Relaxed surfaces of Hf3N4 (R-3m)

Miller indices refer to the conventional cell with roughly a = 3.4 Å, c = 25.1 Å. A slab's termination, or an adsorbate's site, needn't be the most stable one. Unless it was free, the lattice is the bulk crystal's, which may come from another functional.

A (01-15) slab (15 Hf and 20 N atoms), relaxed in r2SCAN+rVV10:
35
Lattice="3.3886 0 0 1.6943 9.6999 0 0 0 26.8543" pbc="T T F"
N 3.389 3.146 7.336
Hf 1.694 2.198 8.025
N 1.694 9.547 8.337
Hf 3.389 4.876 8.546
Hf 3.389 8.274 8.599
N 1.694 6.617 8.662
N 1.694 3.945 9.218
N 1.694 1.505 9.984
Hf 3.389 0.533 10.556
N 3.389 8.193 10.656
Hf 1.694 6.671 10.921
Hf 1.694 3.349 11.182
N 3.389 5.262 11.18
N 3.389 2.431 11.786
N 1.694 9.639 12.533
N 1.694 6.717 13.137
Hf 3.389 8.69 13.122
Hf 3.389 5.261 13.427
Hf 3.389 1.831 13.732
N 1.694 3.804 13.717
N 1.694 0.882 14.322
N 3.389 8.09 15.068
N 3.389 5.259 15.675
Hf 1.694 7.172 15.673
Hf 1.694 3.851 15.933
N 3.389 2.328 16.198
Hf 1.694 0.289 16.298
N 1.694 9.016 16.871
N 1.694 6.576 17.636
N 1.694 3.904 18.193
Hf 3.389 2.247 18.255
Hf 3.389 5.646 18.309
N 1.694 0.974 18.517
Hf 1.694 8.323 18.829
N 3.389 7.375 19.518

A (0001) slab (6 Hf and 8 N atoms), relaxed in r2SCAN+rVV10:
14
Lattice="3.3886 0 0 -1.6943 2.9346 0 0 0 30.0224" pbc="T T F"
N 0 0 7.409
Hf 1.694 0.978 8.041
N 0 1.956 9.697
Hf 0 0 10.821
N 1.694 0.978 11.951
Hf 0 1.956 13.621
N 0 0 14.146
N 0 1.956 15.876
Hf 0 0 16.402
N 1.694 0.978 18.072
Hf 0 1.956 19.201
N 0 0 20.326
Hf 1.694 0.978 21.981
N 0 1.956 22.613

A (0 1 -1 11) slab (18 Hf and 24 N atoms), relaxed in r2SCAN+rVV10:
42
Lattice="3.3886 0 0 1.6943 13.6363 0 0 0 25.9797" pbc="T T F"
N 3.389 2.527 7.489
Hf 1.694 1.427 7.732
N 3.389 7.509 8.455
N 3.389 13.157 8.48
Hf 1.694 8.765 8.722
N 3.389 10.3 8.99
Hf 1.694 12.094 9.25
Hf 3.389 3.502 9.366
N 1.694 2.322 9.533
N 1.694 5.042 10.069
Hf 3.389 6.645 10.232
N 1.694 8.04 10.685
N 1.694 13.619 10.942
N 1.694 11.08 11.076
Hf 1.694 1.11 11.166
Hf 3.389 9.969 11.276
N 3.389 2.892 11.767
Hf 1.694 4.375 12.145
N 3.389 5.744 12.609
Hf 1.694 12.416 12.746
N 3.389 8.706 12.923
N 3.389 11.361 13.056
Hf 1.694 7.652 13.234
N 1.694 0.687 13.371
Hf 3.389 2.057 13.835
N 1.694 3.539 14.212
Hf 3.389 10.099 14.703
Hf 3.389 5.322 14.814
N 1.694 8.987 14.904
N 1.694 6.449 15.038
N 1.694 12.028 15.294
Hf 3.389 13.423 15.748
N 3.389 1.389 15.911
N 3.389 4.109 16.447
Hf 1.694 2.93 16.614
Hf 1.694 7.973 16.729
N 3.389 9.767 16.99
Hf 1.694 11.303 17.258
N 3.389 6.911 17.5
N 3.389 12.559 17.525
Hf 3.389 5.005 18.248
N 1.694 3.904 18.49

A (10-12) slab (33 Hf and 44 N atoms), relaxed in r2SCAN+rVV10 with the first 33 atoms held:
77
Lattice="3.3886 0 0 0 25.8056 0 0 0 26.9439" pbc="T T F"
N 0 1.543 11.31
N 1.694 14.19 11.37
Hf 0 9.047 11.567
N 1.694 3.903 11.764
N 0 16.55 11.823
Hf 1.694 11.994 11.883
Hf 0 23.526 12.203
N 0 5.811 12.323
N 1.694 18.97 12.263
Hf 1.694 0.667 12.519
N 0 21.33 12.716
Hf 0 3.614 12.836
N 1.694 8.171 12.776
N 0 10.59 13.215
Hf 1.694 15.147 13.156
N 1.694 23.237 13.275
Hf 0 18.094 13.472
N 1.694 12.95 13.669
N 0 25.597 13.728
Hf 1.694 21.041 13.788
Hf 0 6.767 14.108
N 1.694 2.211 14.168
N 0 14.858 14.228
Hf 1.694 9.714 14.425
N 0 4.571 14.621
Hf 0 12.661 14.741
N 1.694 17.218 14.681
N 0 19.637 15.121
Hf 1.694 24.194 15.061
N 1.694 6.478 15.18
Hf 0 1.335 15.377
N 0 8.838 15.634
N 1.694 21.997 15.574
N 1.694 6.85 7.698
N 0 9.732 8.036
Hf 0 6.05 8.392
N 0 24.129 8.601
Hf 1.694 8.757 8.694
N 1.694 12.905 8.731
Hf 0 11.626 8.807
N 1.694 1.205 8.906
N 0 4.191 9.306
Hf 1.694 23.364 9.323
Hf 0 0.248 9.551
Hf 1.694 3.017 9.875
N 0 18.565 9.874
N 0 7.365 10.055
Hf 0 14.135 10.224
N 1.694 21.515 10.214
N 1.694 9.967 10.54
Hf 1.694 17.66 10.72
N 0 12.223 10.811
Hf 0 20.396 10.812
N 1.694 24.719 10.981
Hf 1.694 6.073 11.272
Hf 1.694 4.309 15.672
N 1.694 11.468 15.962
Hf 0 15.792 16.131
N 0 23.964 16.133
Hf 1.694 18.527 16.223
N 1.694 0.415 16.404
N 1.694 14.672 16.73
Hf 0 22.052 16.72
N 0 3.016 16.889
Hf 1.694 7.365 17.069
N 0 17.622 17.07
Hf 0 10.134 17.393
N 0 6.191 17.638
Hf 1.694 12.824 17.621
N 1.694 9.177 18.038
Hf 0 24.561 18.137
Hf 1.694 1.624 18.25
N 1.694 23.283 18.213
N 0 12.059 18.343
Hf 0 4.332 18.552
N 0 0.65 18.908
N 1.694 3.532 19.246

A (12-32) slab (30 Hf and 40 N atoms), relaxed in r2SCAN+rVV10:
70
Lattice="8.9655 0 0 -3.8423 8.409 0 0 0 25.9252" pbc="T T F"
N 6.831 3.898 7.691
Hf 7.814 2.027 7.818
N 2.716 3.574 7.907
N 0.668 0.811 8.053
Hf 4.801 3.741 8.222
N 0.408 6.843 8.402
Hf -1.312 8.091 8.424
Hf 2.265 5.533 8.486
N 4.377 5.644 8.763
N 6.712 0.776 8.97
Hf -0.878 4.999 9.196
Hf 1.585 2.571 9.418
N -0.451 2.888 9.425
Hf 4.62 7.894 9.363
N -2.371 6.889 9.598
N 1.176 4.681 9.853
N 3.162 0.776 9.999
N 5.029 3.121 10.158
Hf 1.314 8.03 10.234
N 3.016 6.815 10.626
Hf 6.993 2.385 10.77
Hf 5.162 5.252 10.781
N -1.862 4.57 10.945
N -0.019 0.484 11.164
Hf -1.849 7.932 11.44
N 1.919 2.818 11.487
N 0.063 6.818 11.695
Hf 3.875 2.366 11.789
Hf 1.889 5.054 11.753
N 5.753 0.71 12.039
N 3.862 4.519 12.15
Hf 3.818 7.814 12.443
N 7.667 2.739 12.674
N 5.804 6.561 12.661
Hf -1.288 4.937 12.921
Hf 0.647 2.204 13.004
N 2.521 0.58 13.264
N 0.658 4.402 13.251
Hf 0.664 7.736 13.482
N 4.463 2.622 13.775
N 2.572 6.431 13.886
Hf 4.45 4.775 14.136
N 8.262 0.323 14.23
Hf 6.436 2.087 14.172
N 6.406 4.323 14.438
Hf -2.634 7.618 14.485
N -0.622 6.657 14.761
N 1.221 2.571 14.98
Hf 3.163 1.889 15.144
Hf 1.332 4.756 15.155
N 5.309 0.326 15.299
Hf 3.168 7.52 15.691
N 3.296 4.02 15.767
N 5.163 6.365 15.926
N 7.149 2.46 16.072
N 1.731 0.252 16.327
N -0.189 4.253 16.5
Hf 6.74 4.57 16.507
Hf -0.137 7.656 16.562
Hf 0.238 2.142 16.729
N 1.613 6.365 16.955
N 3.948 1.497 17.163
Hf 6.061 1.608 17.439
N 7.917 0.298 17.523
Hf -3.171 7.459 17.501
Hf 3.524 3.4 17.703
N -1.308 6.33 17.872
N 5.609 3.567 18.018
Hf 0.511 5.114 18.107
N 1.494 3.243 18.235

A (12-38) slab (30 Hf and 40 N atoms), relaxed in r2SCAN+rVV10:
70
Lattice="8.9655 0 0 2.5616 8.8833 0 0 0 24.8817" pbc="T T F"
N 5.919 2.892 7.741
N 1.733 5.93 7.722
Hf 8.705 5.873 7.935
N 6.849 6.897 8.024
N 0.561 0.286 8.07
Hf 7.712 1.839 8.124
Hf 4.99 7.935 8.079
N 2.647 2.454 8.375
N 7.983 4.162 8.493
Hf 5.892 4.873 8.717
N 6.635 0.133 8.908
Hf 4.569 1.994 8.904
N 4.122 6.327 8.869
Hf 10.929 7.653 8.914
Hf 2.6 4.399 8.994
Hf 1.435 1.51 9.83
N 4.48 3.824 9.839
N 5.507 8.606 9.882
N 8.408 2.065 9.954
N 9.173 6.35 9.953
Hf 7.645 7.859 9.981
N 1.453 3.695 10.527
Hf 8.395 4.172 10.592
N 5.034 1.168 10.791
N 6.368 5.732 10.878
Hf 4.429 6.92 10.945
N 2.53 8.077 11
Hf 7.075 1.054 11.164
N 6.965 3.105 11.771
Hf 5.12 3.9 11.796
N 1.839 1.392 11.918
Hf 10.189 6.63 11.949
N 3.222 5.422 12.024
N 8.361 7.929 12.158
Hf 3.745 0.672 12.34
Hf 2.018 3.411 12.542
N 8.93 5.037 12.724
Hf 7.101 6.335 12.933
N 5.103 7.544 12.858
N 3.925 2.69 12.963
Hf 0.644 0.182 13.086
N 7.764 0.978 13.111
Hf 7.654 3.028 13.718
N 5.795 4.888 13.882
Hf 3.897 6.045 13.936
N 10.922 7.234 14.004
N 9.695 2.915 14.091
Hf 8.895 8.793 14.29
N 4.31 0.387 14.354
N 6.321 2.017 14.928
Hf 9.646 5.106 14.9
N 8.118 6.615 14.928
N 1.284 0.258 15.043
N 2.818 4.359 15
Hf 4.328 2.572 15.052
Hf 5.725 8.567 15.887
Hf 1.194 2.088 15.978
N 8.094 3.949 15.973
Hf 6.362 5.312 15.968
N 4.203 6.638 16.013
Hf 2.433 8.092 16.164
N 9.308 8.803 16.388
N 3.116 1.628 16.507
Hf 7.017 2.243 16.758
N 5.202 3.796 16.812
Hf 3.335 5.03 16.803
N 10.441 6.068 16.857
Hf 8.586 7.092 16.947
N 8.81 1.19 17.14
N 6.592 7.035 17.16

A (21-37) slab (30 Hf and 40 N atoms), relaxed in r2SCAN+rVV10 with the first 28 atoms held:
70
Lattice="8.9655 0 0 -4.4827 8.7672 0 0 0 25.9102" pbc="T T F"
Hf -1.281 3.11 10.893
N -2.562 7.799 10.992
N 4.483 5.592 11.287
Hf 5.764 0.327 11.365
N 2.562 3.83 11.444
N 0.64 1.623 11.739
Hf -0.64 6.312 11.838
Hf 4.483 3.437 11.953
N 3.202 8.126 12.052
N 1.281 5.92 12.346
Hf 2.562 0.655 12.425
N -0.64 4.157 12.504
N 6.404 1.951 12.799
Hf 5.123 6.64 12.898
Hf 1.281 3.765 13.012
N 0 8.454 13.111
N -1.921 6.247 13.406
Hf 8.325 0.982 13.485
N 5.123 4.485 13.564
N 3.202 2.278 13.859
Hf 1.921 6.967 13.958
Hf -1.921 4.092 14.072
N 1.281 0.014 14.171
Hf 5.123 1.31 14.545
N 3.842 6.575 14.466
N 1.921 4.812 14.624
N 0 2.606 14.918
Hf -1.281 7.295 15.017
N 1.564 6.693 7.307
Hf 3.379 5.666 7.605
N 5.213 4.716 7.736
N 4.681 0.947 8.053
Hf 1.766 8.495 8.386
Hf 0.139 5.885 8.544
N -1.615 6.751 8.563
Hf 4.767 2.972 8.696
N 2.833 4.121 8.756
N 1.389 0.997 8.978
N 3.869 7.038 9.052
Hf -1.353 8.76 9.231
Hf 5.723 5.852 9.464
N 0.021 4.174 9.725
N 7.139 1.068 9.849
Hf 1.68 2.843 9.858
N 0.774 7.415 9.972
Hf 0.027 0.063 10.278
N 5.885 3.782 10.264
N 3.883 1.447 10.805
Hf 2.634 5.902 10.756
N 7.003 0.19 15.105
Hf 3.77 4.502 15.154
Hf 1.894 1.575 15.632
N 0.518 6.622 15.646
N 5.63 2.989 15.939
N 3.748 0.569 16.061
Hf 4.724 7.561 16.052
N -2.582 6.231 16.186
Hf 0.681 4.552 16.446
Hf 7.757 1.644 16.679
N 0.532 0.641 16.932
N 2.535 3.366 16.858
N 3.571 6.283 17.155
Hf 1.636 7.432 17.215
N -0.947 3.653 17.347
Hf 6.265 4.519 17.366
Hf 4.638 1.91 17.524
N 6.206 0.69 17.858
N 1.191 5.689 18.174
Hf 3.025 4.739 18.305
N 4.839 3.712 18.604

A (12-35) slab (30 Hf and 40 N atoms), relaxed in r2SCAN+rVV10:
70
Lattice="8.6019 0 0 0.6675 8.9406 0 0 0 25.4821" pbc="T T F"
N 3.848 8.491 7.254
Hf 5.872 8.631 7.578
Hf 2.434 6.949 7.791
N 1.094 5.225 7.982
N 7.137 1.697 8.148
N 6.433 6.863 8.163
Hf 8.462 3.351 8.258
N 3.415 2.859 8.398
Hf 2.695 0.995 8.728
N 1.239 8.074 8.967
Hf 8.309 6.437 9.117
N 4.718 0.688 9.212
Hf 5.501 2.667 9.174
N 7.178 4.461 9.298
N 3.387 6.23 9.336
Hf 2.627 4.237 9.68
N 0.721 2.593 9.916
Hf 5.404 6.051 9.906
Hf 7.903 0.635 10.042
N 4.696 4.19 10.343
N 7.323 7.929 10.472
N 2.568 0.429 10.696
Hf 2.542 7.474 10.947
N 6.474 2.027 11.145
N 0.611 5.769 11.077
Hf 4.785 0.185 11.246
Hf 8.01 4.01 11.24
N 4.667 7.232 11.403
N 2.565 3.708 11.736
N 0.085 0.089 12.097
Hf 1.868 1.796 12.07
Hf 4.699 3.504 12.282
Hf 7.948 7.117 12.285
N 6.632 5.303 12.354
N 4.018 1.595 12.561
N 2.582 6.903 12.921
N 8.57 3.195 13.128
Hf 7.253 1.38 13.197
Hf 1.9 4.994 13.2
Hf 4.732 6.702 13.412
N 6.514 8.409 13.385
N 4.035 4.789 13.746
N 1.933 1.266 14.079
Hf 7.192 4.488 14.242
Hf 1.815 8.313 14.236
N 8.727 6.471 14.337
N 5.988 2.728 14.405
Hf 4.058 1.024 14.535
N 4.031 8.068 14.786
N 7.878 0.569 15.01
N 1.903 4.308 15.139
Hf 7.298 7.863 15.44
Hf 1.195 2.447 15.576
N 5.878 5.904 15.566
Hf 3.972 4.26 15.802
N 3.212 2.268 16.147
N 8.023 4.036 16.184
Hf 1.098 5.83 16.308
N 1.881 7.81 16.27
Hf 6.893 2.061 16.365
N 5.361 0.424 16.515
Hf 3.904 7.503 16.754
N 3.184 5.639 17.084
Hf 6.739 5.147 17.224
N 0.166 1.635 17.319
N 8.065 6.801 17.334
N 5.505 3.272 17.501
Hf 4.166 1.549 17.691
Hf 1.395 8.807 17.904
N 2.752 0.007 18.228
